Relaxed structures from a DFT study of Al on N's site in a stack of monoclinic ZrO2(010) between TiN(001) electrodes

They can include metastable forms and reference structures, such as a clean host or a free molecule. Learned potentials proposed many of the starting structures, and made any amorphous part.

A periodic cell (AlN59O112Ti60Zr56, net moment 0.4 μB), relaxed in r2SCAN:
288
Lattice="10.6607 0 0 3.6445 10.1684 0 0.1102 0.0105 29.9772" pbc="T T T"
Ti 2.99 0.661 0.046
Ti 9.493 1.508 0.011
Ti 5.427 2.412 0.035
Ti 3.642 4.895 0.048
N 12.201 5.298 0.031
Ti 10.132 5.771 0.03
N 10.479 7.836 0.048
Ti 4.331 9.085 0.009
N 7.45 1.938 0.063
Ti 7.744 4.045 0.071
N 5.712 4.46 0.052
Ti 6.025 6.573 0.056
Ti 12.523 7.318 0.079
Ti 8.392 8.225 0.066
N 6.328 8.713 0.053
Ti 10.749 10.007 0.079
Ti 9.836 3.594 2.036
Ti 12.83 9.556 2.048
Ti 5.064 0.23 2.098
N 2.981 0.664 2.091
Ti 0.915 1.079 2.107
N 9.511 1.498 2.096
Ti 7.446 1.926 2.139
N 5.364 2.352 2.113
Ti 3.285 2.79 2.083
N 1.231 3.185 2.088
N 7.767 4.044 2.091
Ti 5.678 4.457 2.145
N 3.611 4.887 2.114
Ti 12.198 5.301 2.125
N 10.134 5.726 2.097
Ti 8.067 6.171 2.115
N 6 6.584 2.11
Ti 3.938 6.992 2.119
N 12.526 7.42 2.121
Ti 10.464 7.838 2.128
N 8.386 8.283 2.121
Ti 6.306 8.716 2.123
N 4.246 9.125 2.086
N 10.77 9.968 2.137
N 5.039 0.228 4.203
Ti 2.965 0.666 4.21
N 0.896 1.076 4.213
Ti 9.494 1.498 4.239
N 7.42 1.919 4.229
Ti 5.344 2.355 4.23
N 3.28 2.771 4.225
Ti 1.204 3.197 4.234
N 9.806 3.61 4.209
Ti 7.749 4.031 4.222
N 5.669 4.465 4.23
Ti 3.597 4.869 4.221
N 12.186 5.306 4.239
Ti 10.119 5.718 4.22
N 8.054 6.156 4.205
Ti 5.988 6.58 4.207
N 3.914 7.001 4.202
Ti 12.498 7.434 4.214
N 10.434 7.848 4.233
Ti 8.371 8.28 4.212
N 6.297 8.705 4.22
Ti 4.216 9.128 4.222
N 12.822 9.543 4.221
Ti 10.77 9.96 4.238
Ti 5.008 0.234 6.286
N 2.945 0.649 6.333
Ti 0.877 1.074 6.264
N 9.474 1.489 6.344
Ti 7.412 1.898 6.318
N 5.334 2.345 6.328
N 1.191 3.189 6.339
N 7.719 4.025 6.312
Ti 5.651 4.48 6.331
N 3.579 4.889 6.319
N 10.101 5.725 6.315
Ti 8.038 6.151 6.285
N 5.964 6.589 6.293
Ti 3.891 7.011 6.27
N 12.484 7.423 6.325
Ti 10.407 7.846 6.346
N 8.346 8.279 6.306
Ti 6.288 8.697 6.329
N 4.214 9.12 6.324
N 10.729 9.965 6.318
Ti 3.246 2.755 6.378
Ti 9.787 3.611 6.376
Ti 12.17 5.295 6.361
Ti 12.815 9.55 6.383
Ti 5.983 6.661 8.348
N 4.995 0.224 8.403
Ti 3.046 0.598 8.39
Ti 9.342 1.534 8.39
Ti 5.332 2.291 8.37
Ti 11.812 3.31 8.39
Ti 7.725 4.028 8.361
Ti 3.599 4.969 8.368
Ti 10.012 5.708 8.365
N 8.015 6.149 8.367
N 3.896 7.007 8.384
Ti 12.519 7.366 8.381
Ti 8.263 8.3 8.361
Ti 4.21 8.976 8.356
Ti 10.661 9.967 8.352
N 7.36 1.881 8.53
N 3.213 2.751 8.496
N 5.653 4.494 8.466
N 10.375 7.833 8.498
N 6.244 8.744 8.545
N 12.824 9.535 8.53
N 9.757 3.597 8.591
N 12.156 5.312 8.584
O 2.566 0.736 10.45
O 6.004 6.715 10.424
O 9.512 1.432 10.522
O 7.611 3.773 10.484
O 3.672 4.83 10.467
O 10.024 5.732 10.498
O 8.219 8.362 10.547
O 4.24 9.42 10.523
O 10.809 9.87 10.492
O 5.312 2.524 10.567
O 11.706 2.98 10.595
O 12.386 7.417 10.596
Zr 10.11 7.795 10.647
Zr 3.22 2.744 10.683
Zr 5.762 4.778 10.652
Zr 12.878 9.355 10.723
Al 0.774 1.122 10.807
Zr 12.211 5.283 10.907
Zr 6.28 8.686 11.019
Zr 7.115 1.681 11.095
Zr 9.608 3.768 11.072
O 0.58 1.074 12.581
O 10.91 4.538 12.637
O 6.045 1.012 12.684
O 8.384 2.523 12.672
O 5.541 4.684 12.735
O 10.52 7.578 12.705
O 5.335 7.684 12.729
O 3.129 2.637 12.827
O 8.282 5.12 12.77
O 2.614 5.532 12.824
O 6.976 9.732 12.779
O 12.414 9.754 12.751
Zr 4.386 1.269 13.692
Zr 9.709 1.312 13.735
Zr 4.324 6.093 13.724
Zr 9.715 6.001 13.806
Zr 1.755 3.888 14.008
Zr 7.042 3.992 14.063
Zr 11.153 8.931 14.227
Zr 5.841 8.944 14.302
O 5.265 2.751 14.841
O 10.591 2.805 14.812
O 4.2 7.742 14.985
O 9.531 7.734 14.978
O 5.698 5.236 15.245
O 11.029 5.213 15.246
O 6.362 0.041 15.348
O 0.995 0.09 15.34
O 3.676 0.133 15.312
O 8.975 0.113 15.296
O 3.044 5.111 15.252
O 8.336 5.166 15.312
O 7.901 2.634 15.427
O 2.535 2.635 15.498
O 12.198 7.78 15.507
O 6.885 7.787 15.577
Zr 4.224 3.734 16.288
Zr 9.549 3.746 16.314
Zr 8.573 8.904 16.338
Zr 13.882 8.918 16.323
Zr 2.264 1.035 16.795
Zr 7.591 1.03 16.779
Zr 6.823 6.099 16.815
Zr 12.148 6.107 16.799
O 4.006 2.088 17.509
O 9.342 2.079 17.473
O 3.129 7.207 17.512
O 8.464 7.209 17.548
O 5.358 4.714 17.814
O 10.684 4.729 17.807
O 2.681 4.706 17.902
O 8.023 4.695 17.923
O 4.453 9.786 17.853
O 7.118 9.806 17.933
O 9.784 9.807 17.874
O 12.44 9.813 17.936
O 1.283 2.127 18.194
O 6.649 2.13 18.209
O 5.796 7.176 18.226
O 11.131 7.193 18.221
Zr 4.081 6.072 18.923
Zr 4.923 1.007 18.986
Zr 10.25 0.988 18.975
Zr 9.424 6.084 18.951
Zr 6.703 3.826 19.395
Zr 12.035 3.826 19.379
Zr 5.854 8.902 19.376
Zr 11.158 8.926 19.411
O 4.967 2.749 20.087
O 10.275 2.733 20.079
O 4.113 7.797 20.096
O 9.439 7.807 20.137
O 0.994 0.124 20.443
O 2.772 5.231 20.442
O 3.648 0.107 20.503
O 6.311 0.13 20.517
O 8.97 0.109 20.532
O 5.448 5.209 20.498
O 8.119 5.21 20.462
O 10.78 5.193 20.487
O 2.299 2.713 20.789
O 7.584 2.731 20.883
O 6.783 7.819 20.858
O 12.039 7.815 20.876
Zr 3.975 3.828 21.521
Zr 9.326 3.775 21.536
Zr 13.822 8.82 21.517
Zr 8.482 8.86 21.571
Zr 2.22 0.983 22
Zr 6.692 6.09 22.007
Zr 11.97 6.093 22.032
Zr 7.54 1.057 22.107
O 9.242 2.111 22.744
O 3.882 2.157 22.688
O 2.935 7.213 22.753
O 8.36 7.209 22.854
O 4.361 9.776 22.922
O 10.546 4.663 23.02
O 9.666 9.914 23
O 2.558 4.666 23.09
O 5.229 4.682 23.069
O 7.844 4.702 23.15
O 1.144 2.132 23.296
O 5.552 7.183 23.269
O 7.034 9.911 23.335
O 10.938 7.128 23.503
O 12.255 9.929 23.492
O 6.585 2.174 23.593
Zr 10.312 0.957 24.117
Zr 4.871 1.222 24.2
Zr 9.286 5.83 24.203
Zr 3.92 6.057 24.168
Zr 12.057 3.705 24.632
Zr 5.829 8.668 24.617
Zr 10.663 8.863 24.566
Zr 6.417 4.043 24.755
O 1.14 0.11 25.429
O 4.147 7.671 25.475
O 10.452 2.344 25.628
O 5.085 2.708 25.577
O 10.66 4.817 25.645
O 2.378 5.578 25.551
O 9.27 10.064 25.613
O 2.557 2.509 25.706
O 5.189 5.341 25.651
O 9.717 7.254 25.712
O 8.031 4.936 25.784
O 7.081 7.775 25.756
O 12.01 8.591 25.986
Zr 11.541 6.548 26.574
Zr 1.184 1.025 27.221
Zr 8.041 6.655 27.241
Zr 4.312 6.779 27.326
Zr 3.707 3.018 27.368
Zr 9.992 3.601 27.441
Zr 5.313 0.188 27.708
O 3.169 0.881 27.788
Zr 12.81 9.476 27.812
O 9.806 1.406 27.869
O 1.326 3.114 27.885
O 10.121 5.727 27.885
O 12.892 7.308 27.944
O 4.287 9.19 27.87
O 5.449 2.253 28.018
O 3.753 4.922 27.956
O 6.163 6.597 27.997
O 8.543 8.396 28.021
O 10.908 10.107 27.985
N 9.919 3.632 29.804
N 5.164 0.245 29.946
N 1.053 1.068 29.926
N 3.422 2.813 29.892
N 8.185 6.17 29.891
N 4.082 7.007 29.91
N 12.951 9.531 29.931
Ti 1.331 3.265 29.963

A periodic cell (AlN59O112Ti60Zr56, net moment 0.6 μB), relaxed in r2SCAN:
288
Lattice="10.6607 0 0 3.6445 10.1684 0 0.1102 0.0105 29.9772" pbc="T T T"
Ti 3.193 0.553 0.042
N 7.615 1.85 0.042
Ti 5.597 2.337 0.008
N 5.885 4.372 0.019
Ti 3.812 4.806 0.021
N 12.372 5.202 0.02
Ti 10.285 5.672 0.01
Ti 6.205 6.453 0.031
N 10.635 7.745 0.037
N 6.496 8.602 0.037
Ti 4.499 8.919 0.012
Ti 7.923 3.956 0.07
Ti 12.659 7.23 0.057
Ti 8.569 8.105 0.062
Ti 10.898 9.902 0.069
Ti 1.095 0.965 2.035
Ti 10.019 3.495 2.022
Ti 13.013 9.457 2.03
Ti 5.238 0.135 2.074
N 3.163 0.558 2.077
N 9.69 1.396 2.067
Ti 7.629 1.827 2.124
N 5.545 2.253 2.083
Ti 3.462 2.683 2.069
N 1.412 3.083 2.053
N 7.948 3.94 2.077
Ti 5.862 4.356 2.121
N 3.792 4.784 2.079
Ti 12.379 5.198 2.106
N 10.316 5.625 2.085
Ti 8.25 6.062 2.126
N 6.181 6.478 2.087
Ti 4.112 6.896 2.098
N 12.705 7.322 2.094
Ti 10.645 7.737 2.116
N 8.568 8.177 2.105
Ti 6.489 8.607 2.108
N 4.424 9.018 2.063
N 10.952 9.869 2.117
N 5.24 0.123 4.179
Ti 3.161 0.552 4.189
N 1.098 0.968 4.182
Ti 9.704 1.386 4.193
N 7.622 1.817 4.198
Ti 5.547 2.245 4.189
N 3.481 2.665 4.169
Ti 1.401 3.081 4.205
N 10.008 3.51 4.193
Ti 7.954 3.93 4.189
N 5.874 4.355 4.203
Ti 3.798 4.771 4.185
N 12.387 5.205 4.204
Ti 10.324 5.619 4.19
N 8.259 6.051 4.199
Ti 6.193 6.467 4.186
N 4.115 6.893 4.165
Ti 12.693 7.336 4.182
N 10.635 7.746 4.223
Ti 8.576 8.176 4.192
N 6.501 8.593 4.191
Ti 4.417 9.029 4.187
N 13.02 9.442 4.191
Ti 10.966 9.858 4.211
Ti 4.1 6.868 6.216
Ti 5.249 0.136 6.263
N 3.176 0.535 6.292
Ti 1.106 0.965 6.275
N 9.693 1.388 6.297
Ti 7.609 1.813 6.264
N 5.554 2.244 6.313
Ti 3.488 2.662 6.266
N 1.421 3.085 6.298
N 7.942 3.926 6.29
Ti 5.89 4.362 6.298
N 3.806 4.767 6.27
Ti 12.389 5.202 6.31
N 10.33 5.628 6.309
Ti 8.272 6.04 6.265
N 6.192 6.465 6.271
N 12.699 7.32 6.297
Ti 10.624 7.737 6.34
N 8.57 8.174 6.3
Ti 6.518 8.559 6.279
N 4.433 8.997 6.263
Ti 13.023 9.434 6.346
N 10.958 9.864 6.302
Ti 10.006 3.528 6.366
Ti 4.459 8.727 8.243
Ti 3.337 0.527 8.308
Ti 9.563 1.426 8.292
N 3.483 2.652 8.347
Ti 1.494 3.222 8.344
Ti 3.852 4.783 8.323
Ti 6.228 6.486 8.337
N 4.119 6.827 8.316
N 5.257 0.124 8.393
N 7.591 1.809 8.438
Ti 5.512 2.236 8.397
Ti 7.927 3.916 8.375
Ti 10.265 5.615 8.384
N 8.262 6.045 8.358
Ti 12.734 7.369 8.372
Ti 8.505 8.193 8.362
Ti 10.909 9.906 8.351
N 9.999 3.513 8.495
N 5.89 4.367 8.467
N 12.415 5.259 8.47
N 10.602 7.745 8.491
N 6.5 8.577 8.485
N 13.029 9.457 8.495
Al 1.03 0.728 9.453
O 2.654 0.637 10.262
O 4.47 9.081 10.287
O 3.918 4.857 10.385
O 6.224 6.548 10.406
O 1.509 3.294 10.495
O 7.893 3.809 10.495
O 11.037 9.746 10.459
O 5.547 2.435 10.598
Zr 9.925 3.436 10.649
O 10.483 5.562 10.607
O 12.604 7.472 10.603
O 8.423 8.25 10.581
Zr 5.93 4.563 10.726
Zr 2.05 5.33 10.72
Zr 10.366 7.708 10.678
Zr 13.199 9.606 10.849
Zr 6.41 8.469 10.944
O 9.096 1.543 11.296
Zr 7.012 1.413 11.401
Zr 1.84 1.595 11.89
O 10.889 2.994 12.623
O 0.447 0.319 12.723
O 5.382 4.768 12.748
O 5.386 7.658 12.738
O 6.702 10.052 12.706
O 5.898 0.366 12.793
O 2.374 5.359 12.795
O 10.494 7.575 12.783
O 12.229 9.794 12.789
O 8.132 5.232 12.906
O 7.613 2.443 13.172
O 2.882 2.558 13.261
Zr 9.526 1.469 13.542
Zr 4.099 6.157 13.717
Zr 4.453 1.225 13.915
Zr 9.325 6.34 13.945
Zr 6.825 4.142 14.133
Zr 10.811 9.24 14.122
Zr 12.061 3.903 14.188
Zr 5.465 9.146 14.181
O 3.769 7.969 14.722
O 4.97 2.93 14.841
O 9.005 8.142 14.778
O 10.179 2.865 14.975
O 10.75 5.383 15.093
O 8.63 0.394 15.231
O 3.318 0.302 15.305
O 2.769 5.303 15.272
O 5.371 5.441 15.265
O 0.697 0.249 15.412
O 5.955 0.352 15.399
O 8.047 5.429 15.429
O 11.775 8.031 15.583
O 6.447 8.028 15.676
O 2.113 2.92 15.764
O 7.433 3 15.803
Zr 3.954 3.926 16.346
Zr 13.553 9.117 16.264
Zr 9.222 3.9 16.414
Zr 8.223 9.11 16.412
Zr 11.931 6.301 16.738
Zr 1.972 1.15 16.849
Zr 7.329 1.213 16.82
Zr 6.561 6.295 16.807
O 2.955 7.361 17.401
O 3.823 2.2 17.468
O 8.278 7.375 17.483
O 9.105 2.227 17.555
O 5.137 4.882 17.822
O 10.488 4.913 17.757
O 2.479 4.888 17.922
O 4.202 9.925 17.883
O 9.546 9.956 17.894
O 12.215 9.953 17.918
O 7.807 4.899 17.994
O 6.872 9.96 17.965
O 1.099 2.241 18.295
O 6.453 2.255 18.335
O 5.61 7.325 18.323
O 10.964 7.342 18.259
Zr 3.862 6.266 18.928
Zr 10.025 1.131 19.003
Zr 4.712 1.187 19.011
Zr 9.228 6.265 18.954
Zr 6.5 4.014 19.414
Zr 11.841 3.99 19.379
Zr 5.619 9.061 19.423
Zr 10.949 9.084 19.412
O 4.727 2.949 20.057
O 10.074 2.909 20.067
O 3.853 7.991 20.091
O 9.212 7.992 20.115
O 2.588 5.404 20.449
O 10.595 5.377 20.443
O 0.775 0.284 20.516
O 3.443 0.279 20.517
O 6.1 0.296 20.542
O 8.751 0.278 20.528
O 5.253 5.401 20.517
O 7.936 5.4 20.483
O 2.097 2.912 20.84
O 7.365 2.922 20.911
O 6.568 8.016 20.918
O 11.835 8.001 20.914
Zr 9.146 3.94 21.521
Zr 3.82 4.001 21.534
Zr 8.306 9.044 21.599
Zr 13.607 9.018 21.565
Zr 2.072 1.155 22
Zr 11.847 6.229 21.987
Zr 6.552 6.269 22.016
Zr 7.336 1.232 22.104
O 3.791 2.297 22.654
O 9.077 2.26 22.713
O 2.825 7.352 22.735
O 8.245 7.364 22.841
O 10.467 4.787 22.936
O 4.195 9.928 23
O 9.491 10.068 23.027
O 2.45 4.819 23.101
O 5.126 4.841 23.07
O 7.759 4.848 23.112
O 1.007 2.266 23.323
O 5.442 7.361 23.326
O 6.847 10.111 23.378
O 10.852 7.273 23.468
O 12.116 10.078 23.459
O 6.417 2.339 23.585
Zr 9.258 5.958 24.126
Zr 10.127 1.181 24.155
Zr 3.82 6.21 24.157
Zr 4.681 1.428 24.277
Zr 10.582 9.015 24.535
Zr 12.049 3.79 24.635
Zr 5.497 8.961 24.59
Zr 6.378 4.211 24.708
O 2.768 2.574 25.466
O 10.23 2.644 25.518
O 10.645 5.006 25.541
O 3.995 7.788 25.501
O 5.624 0.075 25.609
O 0.818 0.286 25.597
O 2.396 5.628 25.612
O 5.189 5.556 25.615
O 9.63 7.394 25.65
O 5.18 2.89 25.661
O 7.951 5.22 25.686
O 6.888 8.287 25.806
O 11.962 8.661 25.946
Zr 11.51 6.636 26.527
Zr 7.825 6.984 26.899
Zr 3.789 2.961 27.314
Zr 4.32 6.734 27.294
Zr 10.167 3.621 27.402
Zr 1.315 0.82 27.589
Zr 5.435 0.154 27.715
O 3.351 0.808 27.714
Zr 12.908 9.43 27.741
O 9.912 1.313 27.831
O 1.499 2.981 27.811
O 3.875 4.842 27.936
O 10.384 5.635 27.916
O 12.938 7.277 27.911
O 4.404 8.99 27.907
O 5.562 2.191 28.008
O 6.208 6.551 27.972
O 8.724 8.316 28.028
O 11.039 10.04 27.996
N 1.22 0.947 29.848
N 10.097 3.534 29.79
N 5.332 0.15 29.945
N 3.58 2.713 29.885
Ti 1.508 3.195 29.947
N 4.226 6.899 29.898
N 13.099 9.443 29.888
Ti 9.732 1.447 29.969
N 8.351 6.068 29.951

A periodic cell (AlN59O112Ti60Zr56, net moment 0.4 μB), relaxed in r2SCAN:
288
Lattice="10.6607 0 0 3.6445 10.1684 0 0.1102 0.0105 29.9772" pbc="T T T"
Ti 9.515 1.528 0.024
Ti 5.445 2.443 0.044
Ti 1.239 3.274 0
N 12.221 5.321 0.044
Ti 10.152 5.8 0.041
Ti 4.348 9.116 0.019
Ti 3.005 0.688 0.056
N 7.468 1.967 0.068
Ti 7.766 4.072 0.084
N 5.73 4.488 0.066
Ti 3.661 4.919 0.058
Ti 6.043 6.596 0.071
Ti 12.542 7.339 0.084
N 10.497 7.862 0.051
Ti 8.412 8.251 0.074
N 6.346 8.74 0.064
Ti 10.768 10.037 0.088
Ti 5.083 0.259 2.109
N 3.004 0.694 2.108
Ti 0.941 1.106 2.123
N 9.533 1.529 2.102
Ti 7.464 1.959 2.144
N 5.387 2.382 2.128
Ti 3.312 2.819 2.098
N 1.256 3.214 2.102
Ti 9.859 3.629 2.054
N 7.789 4.075 2.103
N 3.635 4.916 2.128
Ti 12.22 5.329 2.139
N 10.156 5.757 2.107
Ti 8.089 6.204 2.13
N 6.023 6.615 2.129
Ti 3.963 7.021 2.125
N 12.55 7.447 2.123
Ti 10.486 7.869 2.131
N 8.407 8.314 2.133
Ti 6.328 8.748 2.134
N 4.271 9.152 2.097
Ti 12.855 9.583 2.073
N 10.79 10.002 2.14
Ti 5.703 4.488 2.16
N 5.065 0.263 4.22
Ti 2.995 0.702 4.236
N 0.925 1.111 4.231
Ti 9.517 1.546 4.236
N 7.445 1.957 4.243
Ti 5.372 2.387 4.249
N 3.31 2.807 4.248
Ti 1.244 3.234 4.238
N 9.835 3.649 4.222
Ti 7.767 4.067 4.233
Ti 3.63 4.905 4.246
N 12.217 5.341 4.245
Ti 10.146 5.754 4.229
N 8.081 6.192 4.222
Ti 6.012 6.617 4.228
N 3.943 7.035 4.216
Ti 12.531 7.459 4.219
N 10.459 7.882 4.235
Ti 8.393 8.316 4.224
N 6.325 8.738 4.245
Ti 4.253 9.153 4.23
N 12.849 9.581 4.203
Ti 10.783 10.002 4.232
N 5.698 4.5 4.251
Ti 5.037 0.275 6.318
Ti 0.902 1.142 6.271
N 9.511 1.536 6.341
N 7.753 4.068 6.328
N 3.615 4.923 6.345
N 10.139 5.764 6.332
Ti 8.069 6.189 6.306
N 5.998 6.628 6.319
Ti 3.926 7.056 6.302
N 12.516 7.463 6.318
Ti 10.435 7.886 6.347
N 8.378 8.316 6.321
N 4.243 9.175 6.345
Ti 12.842 9.592 6.312
N 10.763 10.004 6.311
N 2.968 0.69 6.367
Ti 7.449 1.937 6.352
N 5.365 2.383 6.361
Ti 3.277 2.787 6.414
N 1.228 3.228 6.359
Ti 9.823 3.66 6.38
Ti 5.679 4.516 6.364
Ti 12.213 5.321 6.36
Ti 6.324 8.736 6.375
N 5.027 0.259 8.443
Ti 3.084 0.632 8.406
Ti 9.375 1.539 8.387
Ti 5.39 2.317 8.405
Ti 11.836 3.343 8.445
Ti 7.803 4.1 8.38
Ti 3.629 5.038 8.386
Ti 10.086 5.763 8.385
N 8.061 6.194 8.393
Ti 6.011 6.71 8.379
N 3.921 7.064 8.435
Ti 12.547 7.455 8.365
Ti 8.324 8.322 8.382
Ti 4.16 9.046 8.374
N 12.836 9.59 8.371
Ti 10.741 9.976 8.355
N 3.272 2.765 8.528
N 5.691 4.521 8.485
N 10.424 7.874 8.478
N 7.408 1.916 8.579
N 9.821 3.66 8.555
N 12.217 5.336 8.585
N 6.265 8.795 8.592
O 0.8 1.185 8.653
O 10.889 9.873 10.441
O 2.542 0.783 10.53
O 9.535 1.719 10.514
O 7.679 3.88 10.466
O 3.716 4.777 10.479
O 10.208 5.771 10.511
O 6.006 6.765 10.498
O 12.435 7.462 10.453
Al 0.662 1.136 10.647
Zr 5.819 4.795 10.632
Zr 10.262 7.934 10.628
O 8.314 8.353 10.552
O 4.181 9.453 10.559
O 5.451 2.503 10.719
Zr 3.335 2.675 10.799
Zr 7.311 1.601 10.923
Zr 6.383 8.75 10.937
Zr 12.332 5.29 10.99
Zr 9.601 3.859 11.142
Zr 3.048 8.279 11.756
O 11.226 1.603 12.533
O 2.797 6.386 12.537
O 5.007 7.955 12.62
O 8.26 2.485 12.691
O 11.088 4.601 12.661
O 5.615 4.78 12.742
O 10.687 7.552 12.694
O 8.446 5.037 12.771
O 7.107 9.533 12.812
O 6.417 0.436 12.856
O 3.4 2.211 12.857
O 12.791 9.587 12.906
Zr 1.723 3.191 13.638
Zr 4.712 0.93 13.762
Zr 9.582 1.382 13.789
Zr 4.299 5.994 13.79
Zr 9.82 6.004 13.833
Zr 7.058 3.965 14.053
Zr 11.037 9.034 14.144
Zr 5.853 8.886 14.316
O 5.321 2.649 14.763
O 10.555 2.757 14.839
O 3.015 4.784 14.758
O 9.483 7.791 14.888
O 4.246 7.625 15.038
O 0.95 0.026 15.252
O 3.642 0.021 15.329
O 8.876 0.119 15.303
O 5.648 5.108 15.298
O 8.268 5.149 15.298
O 6.236 0.061 15.421
O 7.932 2.585 15.388
O 10.862 5.223 15.385
O 2.505 2.478 15.467
O 12.137 7.776 15.488
O 6.869 7.682 15.558
Zr 4.149 3.628 16.157
Zr 9.504 3.768 16.341
Zr 13.814 8.863 16.273
Zr 8.528 8.827 16.391
Zr 2.227 0.965 16.791
Zr 7.561 1.003 16.815
Zr 6.768 6.011 16.821
Zr 12.024 6.137 16.82
O 3.988 2.019 17.461
O 9.309 2.058 17.482
O 8.435 7.132 17.55
O 3.073 7.18 17.483
O 5.286 4.635 17.799
O 2.615 4.678 17.758
O 4.404 9.742 17.803
O 7.975 4.634 17.923
O 10.619 4.695 17.884
O 7.082 9.736 17.936
O 9.746 9.754 17.909
O 12.399 9.782 17.936
O 1.267 2.075 18.192
O 6.611 2.087 18.228
O 5.755 7.117 18.213
O 11.067 7.176 18.243
Zr 4.032 6.009 18.865
Zr 4.875 0.97 18.988
Zr 10.22 0.95 18.963
Zr 9.37 6.046 19.002
Zr 6.645 3.786 19.403
Zr 11.997 3.79 19.353
Zr 5.807 8.839 19.375
Zr 11.115 8.915 19.439
O 4.917 2.708 20.083
O 10.253 2.694 20.081
O 4.068 7.746 20.066
O 9.403 7.779 20.164
O 0.959 0.073 20.424
O 2.73 5.177 20.366
O 3.605 0.071 20.496
O 6.269 0.108 20.534
O 8.935 0.077 20.531
O 5.4 5.174 20.494
O 8.074 5.173 20.47
O 10.743 5.157 20.51
O 2.259 2.68 20.783
O 7.55 2.701 20.889
O 6.744 7.78 20.853
O 12.01 7.78 20.875
Zr 9.299 3.736 21.545
Zr 3.928 3.803 21.516
Zr 13.798 8.778 21.5
Zr 8.434 8.841 21.594
Zr 2.183 0.957 21.991
Zr 6.651 6.053 22.012
Zr 11.927 6.07 22.044
Zr 7.507 1.031 22.122
O 3.851 2.128 22.68
O 2.911 7.179 22.744
O 9.215 2.083 22.752
O 8.318 7.182 22.862
O 4.325 9.752 22.908
O 10.51 4.635 23.037
O 9.633 9.89 23.012
O 2.525 4.642 23.068
O 5.195 4.656 23.07
O 7.814 4.674 23.155
O 1.119 2.106 23.295
O 5.524 7.159 23.27
O 7.008 9.878 23.317
O 10.907 7.111 23.5
O 12.222 9.909 23.505
O 6.553 2.153 23.598
Zr 10.292 0.925 24.123
Zr 4.839 1.209 24.207
Zr 9.255 5.81 24.215
Zr 3.895 6.035 24.173
Zr 12.025 3.681 24.637
Zr 5.814 8.642 24.62
Zr 10.635 8.85 24.581
Zr 6.397 4.03 24.763
O 1.143 0.097 25.42
O 2.351 5.548 25.536
O 4.126 7.655 25.479
O 10.454 2.328 25.628
O 5.066 2.693 25.582
O 9.252 10.059 25.62
O 2.545 2.495 25.707
O 10.638 4.804 25.659
O 5.171 5.328 25.652
O 9.706 7.24 25.72
O 8.006 4.938 25.787
O 7.067 7.767 25.765
O 11.99 8.582 25.995
Zr 11.543 6.542 26.581
Zr 1.192 1.035 27.207
Zr 8.055 6.661 27.262
Zr 4.326 6.796 27.345
Zr 3.702 3.033 27.372
Zr 10 3.6 27.462
Zr 5.323 0.211 27.722
O 3.175 0.9 27.799
Zr 12.816 9.486 27.81
O 9.822 1.422 27.884
O 1.342 3.131 27.889
O 10.134 5.739 27.898
O 12.904 7.317 27.943
O 4.297 9.205 27.873
O 5.45 2.282 28.025
O 3.759 4.94 27.964
O 6.176 6.606 28.012
O 8.552 8.415 28.024
O 10.922 10.141 27.986
N 9.939 3.654 29.818
N 1.071 1.093 29.943
N 3.44 2.837 29.906
N 8.204 6.197 29.904
N 4.1 7.03 29.917
N 12.968 9.554 29.933
N 5.182 0.273 29.956
